Relaxed surfaces of Cu6AsSb (I213)

Miller indices refer to the conventional cell with roughly a = 9.7 Å. A slab's termination, or an adsorbate's site, needn't be the most stable one. Unless it was free, the lattice is the bulk crystal's, which may come from another functional.

A (110) slab (8 As, 48 Cu and 8 Sb atoms), relaxed in RPBE with the first 36 atoms held:
64
Lattice="8.6653 0 0 -2.8884 8.1698 0 0 0 28.0244" pbc="T T F"
Cu 6.013 0.521 10.188
Cu -2.652 7.646 10.185
Cu 1.376 3.801 10.761
Cu -0.572 6.176 10.764
Cu -0.572 1.759 11.172
Cu 5.572 2.885 11.19
Cu 1.849 0.904 11.667
Cu 5.572 5.597 11.731
Sb 1.272 7.926 11.821
Sb -0.927 4.085 12.243
As 3.483 4.085 12.243
Cu 1.376 5.511 12.738
As 5.579 7.89 12.729
Cu 6.308 0.969 12.898
Cu 1.376 2.943 13.231
Cu 3.751 1.89 13.41
Cu 3.751 6.192 13.561
Cu 5.572 3.772 13.809
Cu 1.699 0.383 14.215
Cu 1.699 7.643 14.463
Cu 6.308 6.209 14.615
Cu -0.572 4.32 14.794
Cu 7.476 0.143 15.127
As 5.579 1.762 15.296
Cu 1.849 5.176 15.286
Sb 1.272 2.53 15.781
As -0.198 6.688 15.781
Sb 4.16 5.884 16.203
Cu 3.42 0.991 16.293
Cu 6.013 4.087 16.357
Cu 0.863 0.087 16.835
Cu 7.626 2.089 16.852
Cu 3.125 3.562 17.26
Cu 0.236 4.606 17.263
Cu 5.205 2.091 17.839
Cu 4.264 7.885 17.836
Sb 1.896 2.485 7.843
As -0.284 6.176 7.971
Cu 4.32 1.465 8.211
Sb 4.142 6.806 8.284
Cu 1.931 4.961 8.517
Cu -0.366 1.297 8.68
As 6.226 2.737 8.735
Cu -0.286 3.848 8.795
Cu 2.235 0.211 9.065
Cu 6.356 5.367 9.113
Cu 1.543 7.252 9.075
Cu 4.202 4.202 9.211
Cu 3.314 2.208 10.337
Cu 3.174 6.07 10.718
Cu 1.777 7.059 17.306
Cu -1.911 5.903 17.688
Cu -0.328 7.405 18.813
Cu 2.941 1.654 18.911
Cu 3.434 5.915 18.95
Cu 5.231 4.22 18.959
Cu 0.835 3.055 19.229
As 0.506 0.655 19.289
Cu 7.122 2.129 19.344
Cu 1.145 5.516 19.508
Sb 5.036 0.046 19.741
Cu 5.718 6.604 19.813
As 3.029 3.833 20.054
Sb -1.178 4.658 20.181

A (110) slab with H added as an adsorbate (8 As, 48 Cu, 1 H and 8 Sb atoms), relaxed in RPBE with the first 48 atoms held:
65
Lattice="8.6653 0 0 -2.8884 8.1698 0 0 0 28.0244" pbc="T T F"
Sb 1.896 2.485 6.593
As -0.284 6.176 6.721
Cu 4.32 1.465 6.961
Sb 4.142 6.806 7.034
Cu 1.931 4.961 7.267
Cu -0.366 1.297 7.43
As 6.226 2.737 7.485
Cu -0.286 3.848 7.545
Cu 2.235 0.211 7.815
Cu 1.543 7.252 7.825
Cu 6.356 5.367 7.863
Cu 4.202 4.202 7.961
Cu 6.013 0.521 8.938
Cu -2.652 7.646 8.935
Cu 3.314 2.208 9.087
Cu 1.376 3.801 9.511
Cu 3.174 6.07 9.468
Cu -0.572 6.176 9.514
Cu -0.572 1.759 9.922
Cu 5.572 2.885 9.94
Cu 1.849 0.904 10.417
Cu 5.572 5.597 10.481
Sb 1.272 7.926 10.571
Sb -0.927 4.085 10.993
As 3.483 4.085 10.993
Cu 1.376 5.511 11.488
As 5.579 7.89 11.479
Cu 6.308 0.969 11.648
Cu 1.376 2.943 11.981
Cu 3.751 1.89 12.16
Cu 3.751 6.192 12.311
Cu 5.572 3.772 12.559
Cu 1.699 0.383 12.965
Cu 1.699 7.643 13.213
Cu 6.308 6.209 13.365
Cu -0.572 4.32 13.544
Cu 7.476 0.143 13.877
As 5.579 1.762 14.046
Cu 1.849 5.176 14.036
Sb 1.272 2.53 14.531
As -0.198 6.688 14.531
Cu 3.42 0.991 15.043
Sb 4.16 5.884 14.953
Cu 6.013 4.087 15.107
Cu 0.863 0.087 15.585
Cu 7.626 2.089 15.602
Cu 3.125 3.562 16.01
Cu 0.236 4.606 16.013
Cu 1.937 7.137 15.951
Cu 5.318 1.565 16.522
Cu 6.245 6.003 16.715
Cu 4.34 7.89 16.758
Cu -0.2 7.003 17.396
Cu 3.028 1.346 17.604
Cu 5.288 3.829 17.598
Cu 1.007 2.889 17.733
Cu 1.804 5.348 17.857
As 0.671 0.456 18.026
Cu 7.242 1.944 18.094
Sb -0.943 4.518 18.53
Sb 2.201 7.938 18.544
As 3.192 3.532 18.734
Cu 3.987 5.827 18.995
Cu 6.276 6.616 19.255
H 5.009 6.277 20.218

A (110) slab with H added as an adsorbate (8 As, 48 Cu, 1 H and 8 Sb atoms), relaxed in RPBE with the first 48 atoms held:
65
Lattice="8.6653 0 0 -2.8884 8.1698 0 0 0 28.0244" pbc="T T F"
Sb 1.896 2.485 6.593
As -0.284 6.176 6.721
Cu 4.32 1.465 6.961
Sb 4.142 6.806 7.034
Cu 1.931 4.961 7.267
Cu -0.366 1.297 7.43
As 6.226 2.737 7.485
Cu -0.286 3.848 7.545
Cu 2.235 0.211 7.815
Cu 1.543 7.252 7.825
Cu 6.356 5.367 7.863
Cu 4.202 4.202 7.961
Cu 6.013 0.521 8.938
Cu -2.652 7.646 8.935
Cu 3.314 2.208 9.087
Cu 1.376 3.801 9.511
Cu 3.174 6.07 9.468
Cu -0.572 6.176 9.514
Cu -0.572 1.759 9.922
Cu 5.572 2.885 9.94
Cu 1.849 0.904 10.417
Cu 5.572 5.597 10.481
Sb 1.272 7.926 10.571
Sb -0.927 4.085 10.993
As 3.483 4.085 10.993
Cu 1.376 5.511 11.488
As 5.579 7.89 11.479
Cu 6.308 0.969 11.648
Cu 1.376 2.943 11.981
Cu 3.751 1.89 12.16
Cu 3.751 6.192 12.311
Cu 5.572 3.772 12.559
Cu 1.699 0.383 12.965
Cu 1.699 7.643 13.213
Cu 6.308 6.209 13.365
Cu -0.572 4.32 13.544
Cu 7.476 0.143 13.877
As 5.579 1.762 14.046
Cu 1.849 5.176 14.036
Sb 1.272 2.53 14.531
As -0.198 6.688 14.531
Cu 3.42 0.991 15.043
Sb 4.16 5.884 14.953
Cu 6.013 4.087 15.107
Cu 0.863 0.087 15.585
Cu 7.626 2.089 15.602
Cu 3.125 3.562 16.01
Cu 0.236 4.606 16.013
Cu 2.049 7.357 15.818
Cu 5.291 1.835 16.68
Cu 4.348 8.009 16.701
Cu 6.24 5.983 16.795
H 7.007 1.899 17.211
Cu -0.101 6.991 17.198
Cu 0.683 2.47 17.445
Cu 7.016 3.622 17.487
Cu 2.418 5.568 17.494
Cu 2.976 1.391 17.603
Cu 4.627 4.202 17.923
As -2.146 8.133 18.185
Sb 2.098 7.988 18.523
Cu 0.335 4.77 18.611
As 2.467 3.501 18.812
Cu 4.459 6.661 18.767
Sb 6.615 5.318 19.473

A (110) slab with H added as an adsorbate (8 As, 48 Cu, 1 H and 8 Sb atoms), relaxed in RPBE with the first 48 atoms held:
65
Lattice="8.6653 0 0 -2.8884 8.1698 0 0 0 28.0244" pbc="T T F"
Sb 1.896 2.485 6.593
As -0.284 6.176 6.721
Cu 4.32 1.465 6.961
Sb 4.142 6.806 7.034
Cu 1.931 4.961 7.267
Cu -0.366 1.297 7.43
As 6.226 2.737 7.485
Cu -0.286 3.848 7.545
Cu 2.235 0.211 7.815
Cu 1.543 7.252 7.825
Cu 6.356 5.367 7.863
Cu 4.202 4.202 7.961
Cu 6.013 0.521 8.938
Cu -2.652 7.646 8.935
Cu 3.314 2.208 9.087
Cu 1.376 3.801 9.511
Cu 3.174 6.07 9.468
Cu -0.572 6.176 9.514
Cu -0.572 1.759 9.922
Cu 5.572 2.885 9.94
Cu 1.849 0.904 10.417
Cu 5.572 5.597 10.481
Sb 1.272 7.926 10.571
Sb -0.927 4.085 10.993
As 3.483 4.085 10.993
Cu 1.376 5.511 11.488
As 5.579 7.89 11.479
Cu 6.308 0.969 11.648
Cu 1.376 2.943 11.981
Cu 3.751 1.89 12.16
Cu 3.751 6.192 12.311
Cu 5.572 3.772 12.559
Cu 1.699 0.383 12.965
Cu 1.699 7.643 13.213
Cu 6.308 6.209 13.365
Cu -0.572 4.32 13.544
Cu 7.476 0.143 13.877
As 5.579 1.762 14.046
Cu 1.849 5.176 14.036
Sb 1.272 2.53 14.531
As -0.198 6.688 14.531
Cu 3.42 0.991 15.043
Sb 4.16 5.884 14.953
Cu 6.013 4.087 15.107
Cu 0.863 0.087 15.585
Cu 7.626 2.089 15.602
Cu 3.125 3.562 16.01
Cu 0.236 4.606 16.013
Cu 1.648 7.085 16.174
Cu -1.901 5.942 16.365
Cu 4.214 8.005 16.505
Cu 5.307 1.758 16.584
Cu 5.239 4.153 17.54
Cu 3.513 5.928 17.619
Cu 3.066 1.523 17.661
Cu 0.948 2.931 17.771
Cu -0.37 7.262 17.875
Cu 7.387 1.749 18.118
Cu 1.271 5.396 18.266
Cu 5.712 6.849 18.366
Sb -1.123 4.532 18.621
Sb 2.244 8.095 18.613
As 3.145 3.788 18.734
As 0.952 0.764 18.898
H 1.422 0.953 20.353

A (110) slab with H added as an adsorbate (8 As, 48 Cu, 1 H and 8 Sb atoms), relaxed in RPBE with the first 48 atoms held:
65
Lattice="8.6653 0 0 -2.8884 8.1698 0 0 0 28.0244" pbc="T T F"
Sb 1.896 2.485 6.593
As -0.284 6.176 6.721
Cu 4.32 1.465 6.961
Sb 4.142 6.806 7.034
Cu 1.931 4.961 7.267
Cu -0.366 1.297 7.43
As 6.226 2.737 7.485
Cu -0.286 3.848 7.545
Cu 2.235 0.211 7.815
Cu 1.543 7.252 7.825
Cu 6.356 5.367 7.863
Cu 4.202 4.202 7.961
Cu 6.013 0.521 8.938
Cu -2.652 7.646 8.935
Cu 3.314 2.208 9.087
Cu 1.376 3.801 9.511
Cu 3.174 6.07 9.468
Cu -0.572 6.176 9.514
Cu -0.572 1.759 9.922
Cu 5.572 2.885 9.94
Cu 1.849 0.904 10.417
Cu 5.572 5.597 10.481
Sb 1.272 7.926 10.571
Sb -0.927 4.085 10.993
As 3.483 4.085 10.993
Cu 1.376 5.511 11.488
As 5.579 7.89 11.479
Cu 6.308 0.969 11.648
Cu 1.376 2.943 11.981
Cu 3.751 1.89 12.16
Cu 3.751 6.192 12.311
Cu 5.572 3.772 12.559
Cu 1.699 0.383 12.965
Cu 1.699 7.643 13.213
Cu 6.308 6.209 13.365
Cu -0.572 4.32 13.544
Cu 7.476 0.143 13.877
As 5.579 1.762 14.046
Cu 1.849 5.176 14.036
Sb 1.272 2.53 14.531
As -0.198 6.688 14.531
Cu 3.42 0.991 15.043
Sb 4.16 5.884 14.953
Cu 6.013 4.087 15.107
Cu 0.863 0.087 15.585
Cu 7.626 2.089 15.602
Cu 3.125 3.562 16.01
Cu 0.236 4.606 16.013
Cu 2.569 7.991 15.76
Cu -1.934 6.004 16.563
Cu 5.279 2.169 16.802
Cu 0.205 7.269 16.916
Cu 4.618 7.494 17.041
Cu 2.473 5.904 17.133
Cu 0.823 2.656 17.639
Cu 7.134 3.722 17.619
Cu 4.796 4.7 17.596
Cu 3.066 1.587 17.718
Cu 0.952 0.021 18.139
As 7.38 1.417 18.259
Cu 0.465 5.118 18.467
H 1.653 1.422 18.632
As 2.723 4.016 18.632
Sb 2.074 8.101 18.601
Sb -1.983 5.795 19.221

A (110) slab (8 As, 48 Cu and 8 Sb atoms), relaxed in RPBE with the first 48 atoms held:
64
Lattice="8.6653 0 0 -2.8884 8.1698 0 0 0 28.0244" pbc="T T F"
Sb 1.896 2.485 6.593
As -0.284 6.176 6.721
Cu 4.32 1.465 6.961
Sb 4.142 6.806 7.034
Cu 1.931 4.961 7.267
Cu -0.366 1.297 7.43
As 6.226 2.737 7.485
Cu -0.286 3.848 7.545
Cu 2.235 0.211 7.815
Cu 1.543 7.252 7.825
Cu 6.356 5.367 7.863
Cu 4.202 4.202 7.961
Cu 6.013 0.521 8.938
Cu -2.652 7.646 8.935
Cu 3.314 2.208 9.087
Cu 1.376 3.801 9.511
Cu 3.174 6.07 9.468
Cu -0.572 6.176 9.514
Cu -0.572 1.759 9.922
Cu 5.572 2.885 9.94
Cu 1.849 0.904 10.417
Cu 5.572 5.597 10.481
Sb 1.272 7.926 10.571
Sb -0.927 4.085 10.993
As 3.483 4.085 10.993
Cu 1.376 5.511 11.488
As 5.579 7.89 11.479
Cu 6.308 0.969 11.648
Cu 1.376 2.943 11.981
Cu 3.751 1.89 12.16
Cu 3.751 6.192 12.311
Cu 5.572 3.772 12.559
Cu 1.699 0.383 12.965
Cu 1.699 7.643 13.213
Cu 6.308 6.209 13.365
Cu -0.572 4.32 13.544
Cu 7.476 0.143 13.877
As 5.579 1.762 14.046
Cu 1.849 5.176 14.036
Sb 1.272 2.53 14.531
As -0.198 6.688 14.531
Cu 3.42 0.991 15.043
Sb 4.16 5.884 14.953
Cu 6.013 4.087 15.107
Cu 0.863 0.087 15.585
Cu 7.626 2.089 15.602
Cu 3.125 3.562 16.01
Cu 0.236 4.606 16.013
Cu 1.892 7.095 16.02
Cu 5.279 1.683 16.517
Cu -1.999 5.907 16.454
Cu 4.355 8.021 16.732
Cu -0.251 7.364 17.414
Cu 5.278 3.971 17.632
Cu 3.589 5.839 17.606
Cu 3.036 1.62 17.689
Cu 0.923 3.018 17.943
As 0.615 0.606 18.108
Cu 7.185 2.112 18.079
Cu 1.27 5.495 18.196
Cu 5.766 6.551 18.629
Sb 2.173 8.093 18.558
As 3.102 3.802 18.809
Sb -1.101 4.628 18.809

A (110) slab with CH3 added as an adsorbate (8 As, 1 C, 48 Cu, 3 H and 8 Sb atoms), relaxed in RPBE with the first 48 atoms held:
68
Lattice="8.6653 0 0 -2.8884 8.1698 0 0 0 28.0244" pbc="T T F"
Sb 1.896 2.485 6.593
As -0.284 6.176 6.721
Cu 4.32 1.465 6.961
Sb 4.142 6.806 7.034
Cu 1.931 4.961 7.267
Cu -0.366 1.297 7.43
As 6.226 2.737 7.485
Cu -0.286 3.848 7.545
Cu 2.235 0.211 7.815
Cu 1.543 7.252 7.825
Cu 6.356 5.367 7.863
Cu 4.202 4.202 7.961
Cu 6.013 0.521 8.938
Cu -2.652 7.646 8.935
Cu 3.314 2.208 9.087
Cu 1.376 3.801 9.511
Cu 3.174 6.07 9.468
Cu -0.572 6.176 9.514
Cu -0.572 1.759 9.922
Cu 5.572 2.885 9.94
Cu 1.849 0.904 10.417
Cu 5.572 5.597 10.481
Sb 1.272 7.926 10.571
Sb -0.927 4.085 10.993
As 3.483 4.085 10.993
Cu 1.376 5.511 11.488
As 5.579 7.89 11.479
Cu 6.308 0.969 11.648
Cu 1.376 2.943 11.981
Cu 3.751 1.89 12.16
Cu 3.751 6.192 12.311
Cu 5.572 3.772 12.559
Cu 1.699 0.383 12.965
Cu 1.699 7.643 13.213
Cu 6.308 6.209 13.365
Cu -0.572 4.32 13.544
Cu 7.476 0.143 13.877
As 5.579 1.762 14.046
Cu 1.849 5.176 14.036
Sb 1.272 2.53 14.531
As -0.198 6.688 14.531
Cu 3.42 0.991 15.043
Sb 4.16 5.884 14.953
Cu 6.013 4.087 15.107
Cu 0.863 0.087 15.585
Cu 7.626 2.089 15.602
Cu 3.125 3.562 16.01
Cu 0.236 4.606 16.013
Cu 1.51 7.114 16.277
Cu -1.88 5.946 16.398
Cu 4.12 8.008 16.423
Cu 5.308 1.798 16.616
Cu 5.212 4.232 17.508
Cu 3.45 5.948 17.594
Cu 3.07 1.462 17.676
Cu 0.966 2.885 17.728
Cu 7.476 1.583 18.126
Cu -0.432 7.193 18.062
Cu 1.248 5.349 18.298
Cu 5.607 7.024 18.269
Sb -1.134 4.425 18.568
Sb 2.269 8.104 18.644
As 3.161 3.781 18.705
As 1.012 0.782 19.003
C 1.381 1.023 20.968
H 2.303 0.494 21.233
H 1.488 2.094 21.175
H 0.531 0.611 21.523

A (110) slab (8 As, 48 Cu and 8 Sb atoms), relaxed in RPBE with the first 48 atoms held:
64
Lattice="8.6653 0 0 -2.8884 8.1698 0 0 0 28.0244" pbc="T T F"
Sb 1.896 2.485 6.593
As -0.284 6.176 6.721
Cu 4.32 1.465 6.961
Sb 4.142 6.806 7.034
Cu 1.931 4.961 7.267
Cu -0.366 1.297 7.43
As 6.226 2.737 7.485
Cu -0.286 3.848 7.545
Cu 2.235 0.211 7.815
Cu 1.543 7.252 7.825
Cu 6.356 5.367 7.863
Cu 4.202 4.202 7.961
Cu 6.013 0.521 8.938
Cu -2.652 7.646 8.935
Cu 3.314 2.208 9.087
Cu 1.376 3.801 9.511
Cu 3.174 6.07 9.468
Cu -0.572 6.176 9.514
Cu -0.572 1.759 9.922
Cu 5.572 2.885 9.94
Cu 1.849 0.904 10.417
Cu 5.572 5.597 10.481
Sb 1.272 7.926 10.571
Sb -0.927 4.085 10.993
As 3.483 4.085 10.993
Cu 1.376 5.511 11.488
As 5.579 7.89 11.479
Cu 6.308 0.969 11.648
Cu 1.376 2.943 11.981
Cu 3.751 1.89 12.16
Cu 3.751 6.192 12.311
Cu 5.572 3.772 12.559
Cu 1.699 0.383 12.965
Cu 1.699 7.643 13.213
Cu 6.308 6.209 13.365
Cu -0.572 4.32 13.544
Cu 7.476 0.143 13.877
As 5.579 1.762 14.046
Cu 1.849 5.176 14.036
Sb 1.272 2.53 14.531
As -0.198 6.688 14.531
Cu 3.42 0.991 15.043
Sb 4.16 5.884 14.953
Cu 6.013 4.087 15.107
Cu 0.863 0.087 15.585
Cu 7.626 2.089 15.602
Cu 3.125 3.562 16.01
Cu 0.236 4.606 16.013
Cu 5.686 0.006 15.891
Cu -1.843 5.902 16.449
Cu 5.226 2.301 16.869
Cu 0.225 7.306 16.916
Cu 2.516 5.93 17.154
Cu 4.796 7.285 17.164
Cu 2.915 1.587 17.65
Cu 4.865 4.716 17.559
Cu 0.647 2.792 17.743
Cu 7.234 1.332 18.072
As 0.839 0.368 18.27
Cu 0.51 5.227 18.436
Sb 4.975 0.024 18.552
As 2.762 3.912 18.565
Sb 6.985 3.771 18.843
Cu -1.815 6.303 18.844
